Relaxed crystal structures

CoPdGe2 (Pmc21), relaxed in r2SCAN:
{"group": "Pmc2_1", "cell": {"a": 3.47, "b": 6.158, "c": 5.435}, "sites": [["Co", "2a", 0, 0.0458, 0], ["Pd", "2b", 0.5, 0.4374, 0.0036], ["Ge", "2a", 0, 0.3075, 0.3179], ["Ge", "2b", 0.5, 0.1456, 0.6974]]}

Sc2PdAg (P4/mmm), relaxed in r2SCAN:
{"group": "P4/mmm", "cell": {"a": 3.34, "c": 6.771}, "sites": [["Sc", "2g", 0, 0, 0.2378], ["Pd", "1c", 0.5, 0.5, 0], ["Ag", "1d", 0.5, 0.5, 0.5]]}

Sc2PdAg (Fm-3m), relaxed in r2SCAN:
{"group": "Fm-3m", "cell": {"a": 6.705}, "sites": [["Sc", "8c", 0.25, 0.25, 0.25], ["Pd", "4a", 0, 0, 0], ["Ag", "4b", 0.5, 0.5, 0.5]]}

SrMg (Pm-3m), no spin, relaxed in r2SCAN:
{"group": "Pm-3m", "cell": {"a": 4.197}, "sites": [["Sr", "1a", 0, 0, 0], ["Mg", "1b", 0.5, 0.5, 0.5]]}

ScPd (Pm-3m), no spin, relaxed in r2SCAN:
{"group": "Pm-3m", "cell": {"a": 3.294}, "sites": [["Sc", "1a", 0, 0, 0], ["Pd", "1b", 0.5, 0.5, 0.5]]}

ScAg (Pm-3m), no spin, relaxed in r2SCAN:
{"group": "Pm-3m", "cell": {"a": 3.415}, "sites": [["Sc", "1a", 0, 0, 0], ["Ag", "1b", 0.5, 0.5, 0.5]]}
